Relaxed crystal structures

K2Eu2Ti3O10 (I4/mmm), relaxed in r2SCAN:
{"group": "I4/mmm", "cell": {"a": 3.86, "c": 29.388}, "sites": [["K", "4e", 0, 0, 0.2923], ["Eu", "4e", 0, 0, 0.4283], ["Ti", "2a", 0, 0, 0], ["Ti", "4e", 0, 0, 0.1388], ["O", "4c", 0, 0.5, 0], ["O", "4e", 0, 0, 0.0644], ["O", "8g", 0, 0.5, 0.1254], ["O", "4e", 0, 0, 0.1984]]}

KEuTi2O6 (P4/mmm), relaxed in r2SCAN:
{"group": "P4/mmm", "cell": {"a": 3.889, "c": 7.736}, "sites": [["Eu", "1a", 0, 0, 0], ["K", "1b", 0, 0, 0.5], ["Ti", "2h", 0.5, 0.5, 0.2527], ["O", "1c", 0.5, 0.5, 0], ["O", "1d", 0.5, 0.5, 0.5], ["O", "4i", 0, 0.5, 0.225]]}

KEuMn2O6 (P4/mmm), relaxed in r2SCAN:
{"group": "P4/mmm", "cell": {"a": 3.784, "c": 7.475}, "sites": [["Eu", "1a", 0, 0, 0], ["K", "1b", 0, 0, 0.5], ["Mn", "2h", 0.5, 0.5, 0.2563], ["O", "1c", 0.5, 0.5, 0], ["O", "1d", 0.5, 0.5, 0.5], ["O", "4i", 0, 0.5, 0.225]]}

KEuCo2O6 (P4/mmm), relaxed in r2SCAN:
{"group": "P4/mmm", "cell": {"a": 3.782, "c": 7.446}, "sites": [["Eu", "1a", 0, 0, 0], ["K", "1b", 0, 0, 0.5], ["Co", "2h", 0.5, 0.5, 0.2576], ["O", "1c", 0.5, 0.5, 0], ["O", "1d", 0.5, 0.5, 0.5], ["O", "4i", 0, 0.5, 0.2265]]}

KEuTiO4 (P4/nmm), relaxed in r2SCAN:
{"group": "P4/nmm", "origin": 2, "cell": {"a": 3.804, "c": 13.2}, "sites": [["K", "2c", 0.25, 0.25, 0.9061], ["Eu", "2c", 0.25, 0.25, 0.6029], ["Ti", "2c", 0.25, 0.25, 0.2489], ["O", "2c", 0.25, 0.25, 0.1165], ["O", "2c", 0.25, 0.25, 0.4335], ["O", "4f", 0.75, 0.25, 0.2805]]}

KEuGe2O6 (P4/mmm), relaxed in r2SCAN:
{"group": "P4/mmm", "cell": {"a": 3.786, "c": 7.518}, "sites": [["Eu", "1a", 0, 0, 0], ["K", "1b", 0, 0, 0.5], ["Ge", "2h", 0.5, 0.5, 0.256], ["O", "1c", 0.5, 0.5, 0], ["O", "1d", 0.5, 0.5, 0.5], ["O", "4i", 0, 0.5, 0.2257]]}

KEuSi2O6 (P4/mmm), relaxed in r2SCAN:
{"group": "P4/mmm", "cell": {"a": 3.63, "c": 7.241}, "sites": [["Eu", "1a", 0, 0, 0], ["K", "1b", 0, 0, 0.5], ["Si", "2h", 0.5, 0.5, 0.2609], ["O", "1c", 0.5, 0.5, 0], ["O", "1d", 0.5, 0.5, 0.5], ["O", "4i", 0, 0.5, 0.235]]}

KEuMn2O6 (P4/mmm), relaxed in HSE06:
{"group": "P4/mmm", "cell": {"a": 3.767, "c": 7.455}, "sites": [["Eu", "1a", 0, 0, 0], ["K", "1b", 0, 0, 0.5], ["Mn", "2h", 0.5, 0.5, 0.2556], ["O", "1c", 0.5, 0.5, 0], ["O", "1d", 0.5, 0.5, 0.5], ["O", "4i", 0, 0.5, 0.2242]]}
